Relaxed structures: R-3m RbTmO2(0001) on Fd-3m CoAl2O4(111)

6 cells of RbTmO2(0001) on 2 of CoAl2O4(111), with [1-100] along [10-1]; the film is strained by −3.2% and −3.2% in the plane and +1.7% along its normal. The learned potential PET-MAD placed the film on the substrate, for up to three pairs of terminations. DFT then relaxed up to 6 Å on each side of the interface, with the rest of the substrate held and the rest of the film rigid, and the same atoms of each slab alone.

The interface (32 Al, 16 Co, 100 O, 18 Rb and 18 Tm atoms), relaxed in r2SCAN+rVV10:
184
Lattice="5.7049 0 0 0 9.8811 0 0 0 56" pbc="T T F"
O 0.634 7.899 6.724
Co 1.117 9.325 7.837
Al 0.065 6.923 7.994
Co 2.865 4.976 8.672
O 4.44 6 8.853
O 1.556 0.803 9.049
O 1.248 5.93 8.983
O 2.86 3.181 9.075
O 5.634 3.349 9.155
O 2.756 8.313 9.249
O 5.665 8.195 9.264
Al 1.367 2.448 9.868
Al 0.02 4.945 10.103
Al 4.205 7.527 10.144
Al 4.235 2.695 10.16
Al 1.376 7.465 10.249
Al 2.613 9.84 10.255
O 2.935 1.612 10.988
O 5.653 6.555 11.099
O 5.666 1.865 11.172
O 1.264 4.042 11.214
O 2.826 6.78 11.249
O 4.428 4.125 11.274
O 4.032 9.019 11.281
O 1.494 8.958 11.399
Co 5.603 0.077 11.883
Co 2.801 4.958 11.914
Al 0.027 3.308 12.44
Al 2.839 8.237 12.513
Co 2.858 1.649 12.998
Co 5.698 6.581 13.045
O 1.263 2.565 13.7
O 4.442 2.565 13.7
O 0 4.752 13.7
O 1.59 7.505 13.7
O 4.115 7.505 13.7
O 2.852 9.692 13.7
O 0 0 13.833
O 2.852 4.941 13.833
Al 0 1.647 14.798
Al 1.426 4.117 14.798
Al 4.279 4.117 14.798
Al 2.852 6.587 14.798
Al 1.426 9.058 14.798
Al 4.279 9.058 14.798
O 0 3.294 15.762
O 2.852 8.234 15.762
O 1.263 0.729 15.895
O 4.442 0.729 15.895
O 2.852 3.482 15.895
O 1.59 5.67 15.895
O 4.115 5.67 15.895
O 0 8.423 15.895
Co 2.852 1.647 16.544
Co 0 6.587 16.544
Al 0 0 17.127
Al 2.852 4.941 17.127
Co 0 3.294 17.709
Co 2.852 8.234 17.709
O 0 1.458 18.358
O 1.59 4.212 18.358
O 4.115 4.212 18.358
O 2.852 6.399 18.358
O 1.263 9.152 18.358
O 4.442 9.152 18.358
O 2.852 1.647 18.491
O 0 6.587 18.491
Al 1.426 0.823 19.456
Al 4.279 0.823 19.456
Al 2.852 3.294 19.456
Al 1.426 5.764 19.456
Al 4.279 5.764 19.456
Al 0 8.234 19.456
O 0 0 20.42
O 2.852 4.941 20.42
O 2.852 0.189 20.553
O 1.59 2.376 20.553
O 4.115 2.376 20.553
O 0 5.129 20.553
O 1.263 7.316 20.553
O 4.442 7.316 20.553
Co 2.848 8.244 21.209
Co 0.008 3.29 21.258
Al 5.693 6.586 21.741
Al 2.877 1.636 21.813
Co 2.745 4.86 22.366
Co 5.655 9.865 22.366
O 4.345 5.87 22.858
O 1.588 0.823 22.978
O 4.107 0.91 23.044
O 1.17 5.803 23.003
O 5.68 8.019 23.008
O 2.81 3.071 23.099
O 2.783 8.253 23.164
O 0.076 3.318 23.262
Al 5.454 4.965 23.984
Al 4.227 7.378 23.993
Al 1.375 2.237 24.106
Al 1.347 7.304 24.125
Al 2.873 9.88 24.152
Al 4.215 2.491 24.384
O 5.574 6.491 25.037
O 2.836 6.622 25.02
O 2.778 1.583 25.123
O 0.002 1.782 25.188
O 4.393 4.14 25.195
O 4.109 8.894 25.239
O 1.571 8.796 25.388
Co 0.028 0.014 25.712
Al 2.922 7.955 26.229
Co 4.068 5.625 26.342
O 3.454 7.001 27.543
Rb 3.076 2.078 29.94
Rb 3.007 5.39 29.931
Rb 3.079 8.645 29.944
O 4.065 0.441 31.837
O 4.06 3.725 31.834
O 4.056 7.024 31.849
O 1.32 2.085 31.91
O 1.309 5.38 31.933
O 1.313 8.669 31.927
Tm 5.083 2.085 32.935
Tm 5.076 5.377 32.933
Tm 5.08 8.671 32.938
Tm 2.211 0.437 33.062
Tm 2.211 3.73 33.065
Tm 2.207 7.025 33.074
O 0.286 0.439 34.16
O 3.198 2.084 34.204
O 0.284 3.729 34.16
O 3.195 5.375 34.209
O 0.279 7.025 34.165
O 3.196 8.675 34.209
Rb 4.118 0.438 36.281
Rb 1.266 2.084 36.281
Rb 4.118 3.731 36.281
Rb 1.266 5.378 36.281
Rb 4.118 7.025 36.281
Rb 1.266 8.672 36.281
O 2.217 0.439 38.399
O 5.069 2.086 38.399
O 2.217 3.732 38.399
O 5.069 5.379 38.399
O 2.217 7.026 38.399
O 5.069 8.673 38.399
Tm 0.315 0.438 39.567
Tm 3.168 2.085 39.567
Tm 0.315 3.732 39.567
Tm 3.168 5.379 39.567
Tm 0.315 7.025 39.567
Tm 3.168 8.672 39.567
O 4.118 0.438 40.736
O 1.266 2.085 40.736
O 4.118 3.732 40.736
O 1.266 5.379 40.736
O 4.118 7.026 40.736
O 1.266 8.672 40.736
Rb 2.217 0.438 42.853
Rb 5.069 2.084 42.853
Rb 2.217 3.731 42.853
Rb 5.069 5.378 42.853
Rb 2.217 7.025 42.853
Rb 5.069 8.672 42.853
O 3.133 2.085 44.914
O 3.133 5.378 44.914
O 3.133 8.672 44.914
O 0.347 0.437 44.961
O 0.347 3.731 44.961
O 0.347 7.025 44.961
Tm 4.125 0.437 46.096
Tm 4.125 3.73 46.096
Tm 4.125 7.024 46.096
Tm 1.256 2.084 46.237
Tm 1.256 5.378 46.237
Tm 1.256 8.671 46.237
O 5.018 2.084 47.297
O 5.018 5.378 47.297
O 5.018 8.672 47.297
O 2.274 0.437 47.385
O 2.274 3.731 47.385
O 2.274 7.025 47.385
Rb 3.28 2.084 49.255
Rb 3.28 5.378 49.255
Rb 3.28 8.671 49.255

The slab of Fd-3m CoAl2O4(111) alone (32 Al, 16 Co and 64 O atoms), relaxed in r2SCAN+rVV10:
112
Lattice="5.7049 0 0 0 9.8811 0 0 0 34.56" pbc="T T F"
O 0.634 7.899 6.878
Co 1.117 9.325 7.991
Al 0.065 6.923 8.148
Co 2.865 4.976 8.826
O 4.44 6 9.007
O 1.248 5.93 9.137
O 1.556 0.803 9.203
O 2.86 3.181 9.229
O 5.634 3.349 9.309
O 5.665 8.195 9.417
O 2.756 8.313 9.403
Al 1.367 2.448 10.022
Al 4.235 2.695 10.314
Al 0.02 4.945 10.256
Al 4.205 7.527 10.298
Al 1.376 7.465 10.403
Al 2.613 9.84 10.408
O 2.935 1.612 11.142
O 5.666 1.865 11.326
O 5.653 6.555 11.253
O 1.264 4.042 11.368
O 4.428 4.125 11.428
O 2.826 6.78 11.403
O 4.032 9.019 11.434
O 1.494 8.958 11.553
Co 5.603 0.077 12.037
Co 2.801 4.958 12.068
Al 0.027 3.308 12.594
Al 2.839 8.237 12.666
Co 2.858 1.649 13.152
Co 5.698 6.581 13.199
O 1.263 2.565 13.854
O 4.442 2.565 13.854
O 0 4.752 13.854
O 1.59 7.505 13.854
O 4.115 7.505 13.854
O 2.852 9.692 13.854
O 0 0 13.987
O 2.852 4.941 13.987
Al 0 1.647 14.951
Al 1.426 4.117 14.951
Al 4.279 4.117 14.951
Al 2.852 6.587 14.951
Al 1.426 9.058 14.951
Al 4.279 9.058 14.951
O 0 3.294 15.916
O 2.852 8.234 15.916
O 1.263 0.729 16.049
O 4.442 0.729 16.049
O 2.852 3.482 16.049
O 1.59 5.67 16.049
O 4.115 5.67 16.049
O 0 8.423 16.049
Co 2.852 1.647 16.698
Co 0 6.587 16.698
Al 0 0 17.28
Al 2.852 4.941 17.28
Co 0 3.294 17.863
Co 2.852 8.234 17.863
O 0 1.458 18.512
O 1.59 4.212 18.512
O 4.115 4.212 18.512
O 2.852 6.399 18.512
O 1.263 9.152 18.512
O 4.442 9.152 18.512
O 2.852 1.647 18.645
O 0 6.587 18.645
Al 1.426 0.823 19.609
Al 4.279 0.823 19.609
Al 2.852 3.294 19.609
Al 1.426 5.764 19.609
Al 4.279 5.764 19.609
Al 0 8.234 19.609
O 0 0 20.574
O 2.852 4.941 20.574
O 2.852 0.189 20.707
O 1.59 2.376 20.707
O 4.115 2.376 20.707
O 0 5.129 20.707
O 1.263 7.316 20.707
O 4.442 7.316 20.707
Co 0.008 3.291 21.419
Co 2.848 8.243 21.371
Al 5.692 6.584 21.901
Al 2.878 1.633 21.965
Co 2.748 4.859 22.521
Co 5.651 9.858 22.51
O 4.346 5.866 23.017
O 1.582 0.814 23.129
O 4.106 0.898 23.193
O 2.809 3.064 23.242
O 1.171 5.799 23.155
O 5.68 8.023 23.174
O 2.789 8.252 23.327
O 0.081 3.315 23.428
Al 5.45 4.965 24.158
Al 4.226 7.364 24.165
Al 1.376 2.235 24.251
Al 1.353 7.29 24.285
Al 2.87 9.876 24.302
Al 4.206 2.495 24.542
O 5.582 6.497 25.189
O 2.833 6.635 25.183
O 2.77 1.579 25.264
O 5.7 1.726 25.32
O 4.39 4.128 25.35
O 4.102 8.907 25.416
O 1.577 8.815 25.557
Co 0.012 9.854 25.849
Al 2.921 7.944 26.43
Co 4.037 5.597 26.556
O 3.478 6.973 27.701

The strained slab of R-3m RbTmO2(0001) alone (36 O, 18 Rb and 18 Tm atoms), relaxed in r2SCAN+rVV10:
72
Lattice="5.7049 0 0 0 9.8811 0 0 0 33.6" pbc="T T F"
Rb 3.041 8.674 7.25
Rb 3.038 2.085 7.25
Rb 3.03 5.379 7.25
O 4.054 0.44 9.045
O 4.053 3.734 9.045
O 4.053 7.028 9.045
O 1.313 2.088 9.14
O 1.313 5.381 9.142
O 1.314 8.675 9.14
Tm 5.081 2.088 10.169
Tm 5.081 5.381 10.169
Tm 5.081 8.675 10.169
Tm 2.205 0.44 10.311
Tm 2.205 3.734 10.312
Tm 2.205 7.028 10.312
O 0.278 0.44 11.376
O 3.198 2.087 11.424
O 0.277 3.734 11.376
O 3.197 5.381 11.425
O 0.277 7.028 11.376
O 3.198 8.675 11.424
Rb 4.117 0.44 13.515
Rb 1.264 2.087 13.515
Rb 4.117 3.734 13.515
Rb 1.264 5.381 13.515
Rb 4.117 7.028 13.515
Rb 1.264 8.675 13.515
O 2.215 0.442 15.633
O 5.068 2.088 15.633
O 2.215 3.735 15.633
O 5.068 5.382 15.633
O 2.215 7.029 15.633
O 5.068 8.676 15.633
Tm 0.314 0.441 16.801
Tm 3.166 2.088 16.801
Tm 0.314 3.735 16.801
Tm 3.166 5.382 16.801
Tm 0.314 7.028 16.801
Tm 3.166 8.675 16.801
O 4.117 0.441 17.97
O 1.264 2.088 17.97
O 4.117 3.735 17.97
O 1.264 5.382 17.97
O 4.117 7.029 17.97
O 1.264 8.675 17.97
Rb 2.215 0.44 20.087
Rb 5.068 2.087 20.087
Rb 2.215 3.734 20.087
Rb 5.068 5.381 20.087
Rb 2.215 7.028 20.087
Rb 5.068 8.675 20.087
O 3.132 2.087 22.148
O 3.132 5.381 22.148
O 3.132 8.675 22.148
O 0.345 0.44 22.195
O 0.345 3.734 22.195
O 0.345 7.028 22.195
Tm 4.123 0.44 23.33
Tm 4.123 3.733 23.33
Tm 4.123 7.027 23.33
Tm 1.255 2.087 23.471
Tm 1.255 5.381 23.471
Tm 1.255 8.674 23.471
O 5.016 2.087 24.532
O 5.016 5.381 24.532
O 5.016 8.675 24.532
O 2.273 0.44 24.619
O 2.273 3.734 24.619
O 2.273 7.028 24.619
Rb 3.278 2.087 26.489
Rb 3.278 5.38 26.489
Rb 3.278 8.674 26.489

The interface (32 Al, 16 Co, 100 O, 18 Rb and 18 Tm atoms), relaxed in r2SCAN+rVV10:
184
Lattice="5.7049 0 0 0 9.8811 0 0 0 56" pbc="T T F"
O 3.497 2.954 6.748
Co 3.977 4.38 7.86
Al 2.922 1.982 8.018
Co 0.014 0.036 8.694
O 1.588 1.062 8.877
O 4.103 0.99 9.01
O 4.412 5.747 9.07
O 0.009 8.125 9.102
O 2.784 8.288 9.176
O 2.813 3.254 9.288
O 5.609 3.371 9.274
Al 4.222 7.389 9.892
Al 2.874 0.005 10.125
Al 1.354 2.588 10.17
Al 1.383 7.635 10.181
Al 4.23 2.523 10.274
Al 5.468 4.9 10.278
O 0.082 6.554 11.013
O 2.8 1.614 11.124
O 2.814 6.805 11.194
O 4.119 8.982 11.237
O 5.681 1.839 11.273
O 1.177 4.081 11.307
O 1.576 9.065 11.297
O 4.347 4.019 11.423
Co 5.654 0.018 11.937
Co 2.751 5.017 11.908
Al 5.691 3.296 12.536
Al 2.88 8.249 12.463
Co 0.005 6.59 13.022
Co 2.846 1.641 13.069
O 1.263 2.565 13.725
O 4.442 2.565 13.725
O 0 4.752 13.725
O 1.59 7.505 13.725
O 4.115 7.505 13.725
O 2.852 9.692 13.725
O 0 0 13.858
O 2.852 4.941 13.858
Al 0 1.647 14.823
Al 1.426 4.117 14.823
Al 4.279 4.117 14.823
Al 2.852 6.587 14.823
Al 1.426 9.058 14.823
Al 4.279 9.058 14.823
O 0 3.294 15.787
O 2.852 8.234 15.787
O 1.263 0.729 15.92
O 4.442 0.729 15.92
O 2.852 3.482 15.92
O 1.59 5.67 15.92
O 4.115 5.67 15.92
O 0 8.423 15.92
Co 2.852 1.647 16.569
Co 0 6.587 16.569
Al 0 0 17.152
Al 2.852 4.941 17.152
Co 0 3.294 17.734
Co 2.852 8.234 17.734
O 0 1.458 18.383
O 1.59 4.212 18.383
O 4.115 4.212 18.383
O 2.852 6.399 18.383
O 1.263 9.152 18.383
O 4.442 9.152 18.383
O 2.852 1.647 18.516
O 0 6.587 18.516
Al 1.426 0.823 19.481
Al 4.279 0.823 19.481
Al 2.852 3.294 19.481
Al 1.426 5.764 19.481
Al 4.279 5.764 19.481
Al 0 8.234 19.481
O 0 0 20.445
O 2.852 4.941 20.445
O 2.852 0.189 20.578
O 1.59 2.376 20.578
O 4.115 2.376 20.578
O 0 5.129 20.578
O 1.263 7.316 20.578
O 4.442 7.316 20.578
Co 5.701 3.303 21.233
Co 2.86 8.23 21.281
Al 2.84 1.644 21.765
Al 0.025 6.575 21.837
Co 2.803 4.921 22.39
Co 5.598 9.798 22.39
O 1.493 0.926 22.881
O 4.022 0.859 23.026
O 2.828 3.076 23.034
O 4.441 5.76 23.002
O 1.255 5.848 23.067
O 5.663 8.008 23.122
O 5.638 3.31 23.188
O 2.93 8.255 23.284
Al 2.602 0.02 24.007
Al 1.375 2.433 24.017
Al 4.2 2.358 24.148
Al 4.228 7.174 24.129
Al 0.021 4.935 24.176
Al 1.364 7.426 24.406
O 5.688 1.676 25.04
O 2.722 1.546 25.06
O 5.63 6.52 25.145
O 2.856 6.715 25.21
O 1.543 9.074 25.217
O 1.256 3.947 25.266
O 4.423 3.851 25.41
Co 2.88 4.948 25.734
Al 0.069 3.005 26.251
Co 1.214 0.676 26.366
O 0.591 2.044 27.565
Rb 5.699 0.368 29.905
Rb 0.048 3.621 29.936
Rb 5.668 6.928 29.925
O 4.691 1.983 31.825
O 4.686 5.281 31.822
O 4.681 8.562 31.815
O 1.726 0.336 31.905
O 1.731 3.627 31.921
O 1.721 6.918 31.893
Tm 3.666 0.333 32.91
Tm 3.67 3.628 32.916
Tm 3.662 6.921 32.917
Tm 0.828 8.568 33.04
Tm 0.833 1.978 33.055
Tm 0.83 5.276 33.052
O 2.762 1.978 34.143
O 2.757 5.276 34.143
O 2.754 8.568 34.137
O 5.548 0.329 34.186
O 5.55 3.628 34.192
O 5.547 6.924 34.186
Rb 1.773 0.333 36.261
Rb 4.626 1.98 36.261
Rb 1.773 3.627 36.261
Rb 4.626 5.274 36.261
Rb 1.773 6.921 36.261
Rb 4.626 8.567 36.261
O 3.675 0.334 38.379
O 0.823 1.981 38.379
O 3.675 3.628 38.379
O 0.823 5.275 38.379
O 3.675 6.922 38.379
O 0.823 8.568 38.379
Tm 5.577 0.334 39.547
Tm 2.724 1.98 39.547
Tm 5.577 3.627 39.547
Tm 2.724 5.274 39.547
Tm 5.577 6.921 39.547
Tm 2.724 8.568 39.547
O 1.774 0.334 40.716
O 4.626 1.981 40.716
O 1.774 3.627 40.716
O 4.626 5.274 40.716
O 1.774 6.921 40.716
O 4.626 8.568 40.716
Rb 3.675 0.333 42.833
Rb 0.823 1.98 42.833
Rb 3.675 3.627 42.833
Rb 0.823 5.274 42.833
Rb 3.675 6.921 42.833
Rb 0.823 8.567 42.833
O 5.611 0.333 44.894
O 2.692 1.98 44.941
O 5.611 3.627 44.894
O 2.692 5.273 44.941
O 5.611 6.921 44.894
O 2.692 8.567 44.941
Tm 4.619 1.979 46.076
Tm 4.619 5.273 46.076
Tm 4.619 8.566 46.076
Tm 1.783 0.333 46.217
Tm 1.783 3.627 46.217
Tm 1.783 6.92 46.217
O 3.726 0.333 47.278
O 3.726 3.627 47.278
O 3.726 6.921 47.278
O 0.765 1.98 47.365
O 0.765 5.273 47.365
O 0.765 8.567 47.365
Rb 5.465 0.333 49.235
Rb 5.465 3.626 49.235
Rb 5.465 6.92 49.235
